Relaxed structures: I41/amd HfSiO4(100) on Pnma Ca3AsN(110)

2 cells of HfSiO4(100) on 1 of Ca3AsN(110), with [010] along [001]; the film is strained by +2.2% and −2.6% in the plane and +0.7% along its normal. The learned potential PET-MAD placed the film on the substrate, for up to three pairs of terminations. DFT then relaxed up to 6 Å on each side of the interface, with the rest of the substrate held and the rest of the film rigid, and the same atoms of each slab alone.

The interface (18 As, 54 Ca, 24 Hf, 18 N, 96 O and 24 Si atoms), relaxed in r2SCAN+rVV10:
234
Lattice="6.6993 0 0 0 11.616 0 0 0 60.48" pbc="T T F"
Ca 2.179 4.772 7.819
As 3.215 2.034 7.902
Ca 6.288 2.009 7.858
Ca 1.976 11.051 8.027
N 0.11 0.193 9.043
N 3.345 5.866 9.176
Ca 5.165 6.952 9.792
Ca 4.697 0.66 10.227
As 0.128 4.133 10.314
Ca 3.795 3.954 10.37
Ca 1.471 1.48 10.486
As 3.205 9.725 10.48
Ca 1.928 6.864 10.605
Ca 0.169 9.959 10.56
N 6.632 7.852 11.601
N 3.402 2.002 11.765
Ca 4.771 8.713 12.805
Ca 6.439 5.832 12.923
As 0.012 0.045 13.082
Ca 3.112 0.061 13.086
Ca 5.226 2.654 13.052
Ca 1.874 3.228 13.128
As 3.343 5.928 13.133
Ca 1.475 8.758 13.324
N 0 3.938 14.43
N 3.35 9.746 14.43
Ca 5.224 10.733 15.537
As 3.356 1.948 15.727
Ca 4.825 4.647 15.732
Ca 0.234 2.014 15.821
Ca 3.583 7.788 15.774
Ca 1.475 5.155 15.863
As 0.006 7.854 15.868
Ca 1.874 10.685 16.058
N 0 0.056 17.165
N 3.35 5.864 17.165
Ca 4.825 1.043 18.271
As 6.693 3.874 18.462
Ca 5.224 6.574 18.467
Ca 6.466 9.715 18.508
Ca 3.116 3.94 18.556
Ca 1.874 7.081 18.597
As 3.343 9.781 18.602
Ca 1.475 0.996 18.793
N 3.35 1.983 19.899
N 0 7.791 19.899
Ca 5.224 2.97 21.006
Ca 3.583 0.025 21.243
As 3.356 5.801 21.197
Ca 4.825 8.501 21.201
As 0.006 0.092 21.337
Ca 0.234 5.867 21.291
Ca 1.475 9.008 21.332
Ca 1.874 2.922 21.528
N 0 3.909 22.634
N 3.35 9.717 22.634
Ca 4.825 4.897 23.74
As 6.693 7.727 23.931
Ca 5.224 10.427 23.936
Ca 6.466 1.952 23.977
Ca 3.116 7.794 24.025
As 3.343 2.018 24.071
Ca 1.874 10.934 24.067
Ca 1.475 4.849 24.262
N 0 0.028 25.369
N 3.35 5.836 25.369
Ca 5.224 6.823 26.475
As 3.362 9.619 26.599
Ca 4.832 0.709 26.74
Ca 1.469 1.256 26.703
As 6.647 3.895 26.723
Ca 3.55 3.862 26.77
Ca 0.273 9.731 26.811
Ca 1.912 6.833 26.996
N 3.254 1.908 28.137
N 0.026 7.732 28.182
Ca 6.407 5.623 29.137
Ca 4.851 8.845 29.16
As 6.52 11.525 29.274
Ca 2.79 11.519 29.435
Ca 1.624 2.947 29.468
Ca 5.06 2.477 29.608
As 3.184 5.75 29.555
Ca 1.629 8.489 29.987
N 6.509 4.03 30.729
N 3.41 9.709 30.657
Ca 4.748 4.708 31.937
Ca 4.676 10.962 31.945
As 3.233 2.14 32.048
Ca 1.424 4.535 32.125
O 6.339 4.62 33.747
O 6.267 10.362 33.738
O 3.135 11.165 33.737
O 3.058 5.484 33.756
Hf 3.031 1.438 34.586
O 0.879 1.038 34.765
O 0.871 6.835 34.809
Si 6.378 11.55 34.841
O 5.176 1.041 34.862
O 1.757 3.339 34.866
Si 3.027 4.349 34.938
Si 6.358 5.749 34.908
O 5.149 6.838 34.856
O 1.789 9.026 34.858
Si 3.008 10.126 34.933
Hf 6.355 2.861 35.048
O 4.274 3.323 35.011
Hf 3.006 7.213 35.045
Hf 6.354 8.711 35.032
O 4.213 9.008 34.95
O 6.38 4.775 36.2
O 2.978 5.385 36.196
O 6.405 10.572 36.161
O 2.952 11.09 36.212
O 2.983 1.816 36.997
O 6.374 2.484 37.046
O 6.356 8.286 37.038
O 2.979 7.633 37.052
Hf 2.991 0.003 38.201
O 5.118 0.378 38.243
Si 3 2.866 38.217
O 4.23 3.934 38.241
O 4.243 9.734 38.247
O 0.876 0.384 38.278
Si 6.345 1.418 38.274
O 1.765 3.929 38.258
Hf 6.349 4.342 38.274
Hf 2.993 5.772 38.282
O 0.882 6.199 38.275
O 5.109 6.192 38.252
Si 6.342 7.231 38.274
Si 2.997 8.716 38.271
O 1.744 9.724 38.276
Hf 6.349 10.161 38.268
O 3.021 1.845 39.481
O 6.32 2.484 39.482
O 3.021 7.654 39.481
O 6.32 8.292 39.482
O 6.365 4.749 40.334
O 2.974 5.389 40.334
O 6.365 10.557 40.334
O 2.974 11.197 40.334
O 0.868 1.04 41.556
O 5.098 1.03 41.561
Hf 2.992 1.437 41.559
Hf 6.349 2.894 41.559
O 1.774 3.288 41.557
O 4.243 3.301 41.561
Si 3 4.335 41.558
Si 6.341 5.802 41.559
O 0.868 6.847 41.556
O 5.098 6.838 41.561
Hf 2.992 7.245 41.559
Hf 6.349 8.702 41.559
O 1.774 9.096 41.557
O 4.243 9.109 41.561
Si 3 10.143 41.558
Si 6.341 11.61 41.559
O 6.371 4.75 42.783
O 2.971 5.388 42.784
O 6.371 10.557 42.783
O 2.971 11.196 42.784
O 3.016 1.845 43.636
O 6.323 2.485 43.636
O 3.016 7.653 43.636
O 6.323 8.293 43.636
O 0.893 0.397 44.863
O 5.124 0.384 44.859
Si 6.35 1.431 44.86
Si 2.991 2.898 44.861
O 1.749 3.934 44.863
O 4.218 3.943 44.858
Hf 6.341 4.341 44.861
Hf 3 5.798 44.861
O 0.893 6.205 44.863
O 5.124 6.192 44.859
Si 6.35 7.239 44.86
Si 2.991 8.706 44.861
O 1.749 9.742 44.863
O 4.218 9.751 44.858
Hf 6.341 10.149 44.861
Hf 3 11.606 44.861
O 3.021 1.845 46.085
O 6.32 2.484 46.086
O 3.021 7.654 46.085
O 6.32 8.292 46.086
O 6.365 4.749 46.938
O 2.974 5.389 46.938
O 6.365 10.557 46.938
O 2.974 11.197 46.938
O 0.881 1.033 48.162
O 5.107 1.024 48.161
Hf 2.996 1.455 48.17
Hf 6.344 2.876 48.171
O 1.76 3.297 48.162
O 4.232 3.305 48.158
Si 2.992 4.339 48.16
Si 6.348 5.799 48.159
O 0.881 6.841 48.162
O 5.107 6.832 48.161
Hf 2.996 7.263 48.17
Hf 6.344 8.684 48.171
O 1.76 9.105 48.162
O 4.232 9.113 48.158
Si 2.992 10.147 48.16
Si 6.348 11.607 48.159
O 6.344 4.728 49.377
O 2.994 5.41 49.378
O 6.344 10.536 49.377
O 2.994 11.218 49.378
O 2.996 1.895 50.239
O 6.343 2.435 50.24
O 2.996 7.703 50.239
O 6.343 8.243 50.24
Hf 2.996 0.037 51.411
Hf 6.345 4.296 51.411
Hf 2.996 5.845 51.411
Hf 6.345 10.104 51.411
O 0.849 0.361 51.594
O 5.144 0.36 51.597
Si 6.345 1.478 51.593
Si 2.996 2.853 51.592
O 1.793 3.969 51.593
O 4.198 3.97 51.594
O 0.849 6.169 51.594
O 5.144 6.168 51.597
Si 6.345 7.286 51.593
Si 2.996 8.661 51.592
O 1.793 9.777 51.593
O 4.198 9.778 51.594
O 2.995 1.659 52.663
O 6.346 2.672 52.663
O 2.995 7.467 52.663
O 6.346 8.48 52.663

The strained slab of I41/amd HfSiO4(100) alone (24 Hf, 96 O and 24 Si atoms), relaxed in r2SCAN+rVV10:
144
Lattice="6.6993 0 0 0 11.616 0 0 0 32" pbc="T T F"
O 6.246 4.484 6.555
O 2.898 5.51 6.554
O 6.246 10.292 6.555
O 2.898 11.318 6.555
O 0.747 0.996 7.619
O 5.046 0.995 7.622
O 1.697 3.19 7.619
O 4.097 3.191 7.623
Si 2.897 4.31 7.62
Si 6.247 5.684 7.62
O 0.747 6.804 7.619
O 5.046 6.803 7.622
O 1.697 8.998 7.619
O 4.097 8.999 7.623
Si 2.897 10.118 7.62
Si 6.247 11.492 7.62
Hf 2.897 1.326 7.798
Hf 6.247 2.86 7.798
Hf 2.897 7.134 7.798
Hf 6.247 8.668 7.798
O 6.251 4.728 8.972
O 2.893 5.266 8.972
O 6.251 10.536 8.972
O 2.893 11.074 8.972
O 2.897 1.749 9.834
O 6.246 2.438 9.834
O 2.897 7.557 9.834
O 6.246 8.245 9.834
O 0.785 0.33 11.05
O 5.011 0.32 11.043
O 1.658 3.857 11.05
O 4.132 3.867 11.043
Hf 6.246 4.286 11.041
Hf 2.896 5.709 11.041
O 0.785 6.138 11.05
O 5.011 6.128 11.043
O 1.658 9.665 11.05
O 4.132 9.675 11.043
Hf 6.246 10.094 11.041
Hf 2.896 11.517 11.041
Si 6.243 1.363 11.051
Si 2.9 2.824 11.05
Si 6.243 7.171 11.051
Si 2.9 8.632 11.05
O 2.922 1.774 12.271
O 6.221 2.412 12.272
O 2.922 7.582 12.271
O 6.221 8.22 12.272
O 6.266 4.678 13.125
O 2.875 5.318 13.124
O 6.266 10.486 13.125
O 2.875 11.126 13.124
O 0.769 0.968 14.347
Hf 2.893 1.366 14.349
Hf 6.25 2.823 14.349
O 1.675 3.217 14.348
Si 2.901 4.264 14.349
Si 6.242 5.731 14.349
O 0.769 6.776 14.347
Hf 2.893 7.174 14.349
Hf 6.25 8.631 14.349
O 1.675 9.025 14.348
Si 2.901 10.072 14.349
Si 6.242 11.539 14.349
O 4.999 0.959 14.352
O 4.144 3.229 14.351
O 4.999 6.767 14.352
O 4.144 9.037 14.351
O 6.272 4.678 15.573
O 2.872 5.316 15.574
O 6.272 10.486 15.573
O 2.872 11.124 15.574
O 2.917 1.774 16.427
O 6.224 2.414 16.426
O 2.917 7.582 16.427
O 6.224 8.222 16.426
O 5.025 0.313 17.65
O 4.119 3.872 17.649
O 5.025 6.121 17.65
O 4.119 9.68 17.649
O 0.794 0.325 17.653
Si 6.251 1.36 17.651
Si 2.892 2.827 17.651
O 1.65 3.863 17.654
Hf 6.242 4.27 17.651
Hf 2.901 5.727 17.651
O 0.794 6.133 17.653
Si 6.251 7.168 17.651
Si 2.892 8.635 17.651
O 1.65 9.671 17.654
Hf 6.242 10.078 17.651
Hf 2.901 11.535 17.651
O 2.922 1.774 18.876
O 6.221 2.412 18.876
O 2.922 7.582 18.876
O 6.221 8.22 18.876
O 6.266 4.678 19.729
O 2.875 5.318 19.729
O 6.266 10.486 19.729
O 2.875 11.126 19.729
O 4.133 3.234 20.949
Si 6.249 5.728 20.95
O 4.133 9.042 20.949
Si 6.249 11.536 20.95
O 0.782 0.962 20.952
O 5.008 0.953 20.951
Hf 2.897 1.384 20.961
Hf 6.245 2.804 20.961
O 1.661 3.225 20.952
Si 2.893 4.268 20.95
O 0.782 6.77 20.952
O 5.008 6.761 20.951
Hf 2.897 7.192 20.961
Hf 6.245 8.612 20.961
O 1.661 9.033 20.952
Si 2.893 10.076 20.95
O 6.245 4.657 22.168
O 2.895 5.339 22.168
O 6.245 10.465 22.168
O 2.895 11.147 22.168
O 2.897 1.824 23.029
O 6.244 2.364 23.03
O 2.897 7.632 23.029
O 6.244 8.172 23.03
Hf 6.246 4.225 24.201
Hf 2.897 5.774 24.201
Hf 6.246 10.033 24.201
Hf 2.897 11.582 24.201
O 0.75 0.29 24.385
O 5.045 0.289 24.387
Si 6.246 1.407 24.384
Si 2.897 2.782 24.383
O 1.694 3.898 24.384
O 4.099 3.898 24.384
O 0.75 6.098 24.385
O 5.045 6.097 24.387
Si 6.246 7.215 24.384
Si 2.897 8.59 24.383
O 1.694 9.706 24.384
O 4.099 9.707 24.384
O 2.896 1.588 25.453
O 6.247 2.601 25.453
O 2.896 7.396 25.453
O 6.247 8.409 25.453

The interface (18 As, 54 Ca, 24 Hf, 18 N, 96 O and 24 Si atoms), relaxed in r2SCAN+rVV10:
234
Lattice="6.6993 0 0 0 11.616 0 0 0 60.48" pbc="T T F"
Ca 2.893 4.901 7.615
As 3.323 2.11 8.086
Ca 6.506 2.101 8.167
Ca 4.428 11.029 8.248
N 6.348 0.128 9.184
N 3.537 5.907 9.344
Ca 5.571 6.505 10.013
Ca 1.729 1.141 10.518
Ca 0.223 9.886 10.53
Ca 3.531 3.939 10.607
As 3.271 9.95 10.748
As 0.072 3.805 10.75
Ca 2.235 7.081 10.754
Ca 5.044 0.949 10.899
N 0.052 7.795 11.712
N 3.346 2.026 12.044
Ca 4.846 8.756 12.964
Ca 6.551 5.821 13.135
Ca 5.183 2.758 13.347
As 0.003 11.6 13.303
Ca 3.079 0.074 13.353
Ca 1.874 3.228 13.352
As 3.343 5.928 13.357
Ca 1.475 8.758 13.548
N 0 3.938 14.654
N 3.35 9.746 14.654
Ca 5.224 10.733 15.761
As 3.356 1.948 15.951
Ca 0.234 2.014 16.045
Ca 4.825 4.647 15.956
Ca 3.583 7.788 15.998
Ca 1.475 5.155 16.087
As 0.006 7.854 16.092
Ca 1.874 10.685 16.282
N 0 0.056 17.389
N 3.35 5.864 17.389
Ca 4.825 1.043 18.495
As 6.693 3.874 18.686
Ca 5.224 6.574 18.691
Ca 6.466 9.715 18.732
Ca 3.116 3.94 18.78
Ca 1.874 7.081 18.821
As 3.343 9.781 18.826
Ca 1.475 0.996 19.017
N 3.35 1.983 20.123
N 0 7.791 20.123
Ca 5.224 2.97 21.23
As 3.356 5.801 21.421
Ca 4.825 8.501 21.425
Ca 3.583 0.025 21.467
Ca 0.234 5.867 21.515
As 0.006 0.092 21.561
Ca 1.475 9.008 21.556
Ca 1.874 2.922 21.752
N 0 3.909 22.858
N 3.35 9.717 22.858
Ca 4.825 4.897 23.964
Ca 6.466 1.952 24.201
As 6.693 7.727 24.155
Ca 3.116 7.794 24.249
Ca 5.224 10.427 24.16
As 3.343 2.018 24.296
Ca 1.874 10.934 24.291
Ca 1.475 4.849 24.486
N 0 0.028 25.593
N 3.35 5.836 25.593
Ca 5.224 6.823 26.699
Ca 1.583 1.234 26.839
As 3.343 9.691 26.822
Ca 3.664 3.886 26.891
As 6.66 3.945 26.925
Ca 4.932 0.79 26.999
Ca 0.226 9.731 27.056
Ca 1.852 6.791 27.231
N 3.323 1.958 28.287
N 6.679 7.712 28.473
Ca 1.668 3.235 29.286
Ca 4.696 8.722 29.384
Ca 6.299 5.66 29.643
As 3.29 5.804 29.597
As 6.524 11.537 29.594
Ca 2.936 11.592 29.554
Ca 4.914 2.806 29.947
Ca 1.475 8.681 30.182
N 3.326 9.752 30.821
N 0.211 3.672 30.958
Ca 0.514 1.594 31.896
Ca 1.881 4.747 32.095
Ca 4.521 10.893 32.227
As 3.379 2.082 32.375
O 6.663 5.781 33.934
O 6.491 11.597 33.911
O 3.18 4.918 33.962
O 3.225 10.611 34.074
Hf 3.219 3.033 34.937
O 1.037 3.431 34.926
O 5.37 9.273 34.931
Si 6.557 4.572 35.013
O 1.068 9.282 35
Si 6.568 10.397 35.021
O 5.341 3.478 35.07
O 2.026 7.104 35.118
O 4.448 7.074 35.126
Si 3.17 0.157 35.197
Si 3.226 5.979 35.155
Hf 6.58 7.41 35.236
O 1.916 1.182 35.255
O 4.425 1.187 35.324
Hf 6.503 1.624 35.314
Hf 3.216 8.918 35.267
O 3.205 4.983 36.42
O 6.575 5.522 36.362
O 6.543 11.302 36.379
O 3.174 10.715 36.458
O 3.181 2.679 37.239
O 6.558 1.991 37.294
O 6.552 7.813 37.254
O 3.215 8.462 37.279
Si 3.191 1.608 38.449
Hf 3.197 4.484 38.44
Hf 6.549 0.126 38.484
O 1.962 0.544 38.481
O 4.434 0.557 38.477
Si 6.551 3.064 38.511
O 1.076 4.107 38.485
O 5.316 4.094 38.482
Hf 6.55 5.934 38.475
O 1.956 6.36 38.474
O 4.45 6.366 38.484
Si 3.2 7.383 38.493
Si 6.552 8.862 38.496
O 1.083 9.902 38.485
O 5.313 9.895 38.489
Hf 3.198 10.319 38.508
O 6.571 1.994 39.706
O 3.172 2.633 39.707
O 6.571 7.802 39.706
O 3.172 8.441 39.707
O 3.216 4.898 40.559
O 6.524 5.538 40.559
O 3.216 10.706 40.559
O 6.524 11.346 40.559
Si 3.192 0.143 41.784
O 1.95 1.179 41.787
O 4.418 1.188 41.782
Hf 6.542 1.586 41.784
Hf 3.201 3.043 41.784
O 1.094 3.45 41.786
O 5.325 3.437 41.783
Si 6.551 4.484 41.784
Si 3.192 5.951 41.784
O 1.95 6.987 41.787
O 4.418 6.996 41.782
Hf 6.542 7.394 41.784
Hf 3.201 8.851 41.784
O 5.325 9.245 41.783
O 1.094 9.258 41.786
Si 6.551 10.292 41.784
O 3.222 4.899 43.008
O 6.521 5.537 43.009
O 3.222 10.707 43.008
O 6.521 11.345 43.009
O 6.566 1.994 43.861
O 3.174 2.634 43.861
O 6.566 7.802 43.861
O 3.174 8.442 43.861
Hf 6.55 0.139 45.086
O 1.975 0.533 45.085
O 4.444 0.546 45.088
Si 3.201 1.58 45.086
Si 6.542 3.047 45.086
O 1.069 4.092 45.084
O 5.299 4.083 45.089
Hf 3.193 4.49 45.086
Hf 6.55 5.947 45.086
O 1.975 6.341 45.085
O 4.444 6.354 45.088
Si 3.201 7.388 45.086
Si 6.542 8.855 45.086
O 1.069 9.9 45.084
O 5.299 9.891 45.089
Hf 3.193 10.298 45.086
O 6.571 1.994 46.31
O 3.172 2.633 46.311
O 6.571 7.802 46.31
O 3.172 8.441 46.311
O 3.216 4.898 47.163
O 6.524 5.538 47.163
O 3.216 10.706 47.163
O 6.524 11.346 47.163
Si 3.199 0.14 48.385
O 1.958 1.173 48.386
O 4.431 1.182 48.387
Hf 6.546 1.604 48.395
Hf 3.195 3.025 48.396
O 5.31 3.446 48.387
O 1.083 3.454 48.383
Si 6.542 4.488 48.385
Si 3.199 5.948 48.385
O 1.958 6.981 48.386
O 4.431 6.99 48.387
Hf 6.546 7.412 48.395
Hf 3.195 8.832 48.396
O 1.083 9.262 48.383
O 5.31 9.254 48.387
Si 6.542 10.296 48.385
O 3.195 4.877 49.602
O 6.545 5.559 49.603
O 3.195 10.685 49.602
O 6.545 11.367 49.603
O 6.546 2.044 50.464
O 3.194 2.584 50.465
O 6.546 7.852 50.464
O 3.194 8.392 50.465
Hf 6.546 0.186 51.636
Hf 3.196 4.445 51.636
Hf 6.546 5.994 51.636
Hf 3.196 10.253 51.636
O 1.995 0.509 51.822
O 4.399 0.51 51.819
Si 3.196 1.627 51.819
Si 6.546 3.002 51.817
O 1.049 4.119 51.819
O 5.344 4.118 51.819
O 1.995 6.317 51.822
O 4.399 6.318 51.819
Si 3.196 7.435 51.819
Si 6.546 8.81 51.817
O 1.049 9.927 51.819
O 5.344 9.926 51.819
O 6.545 1.808 52.888
O 3.197 2.821 52.888
O 6.545 7.616 52.888
O 3.197 8.629 52.888
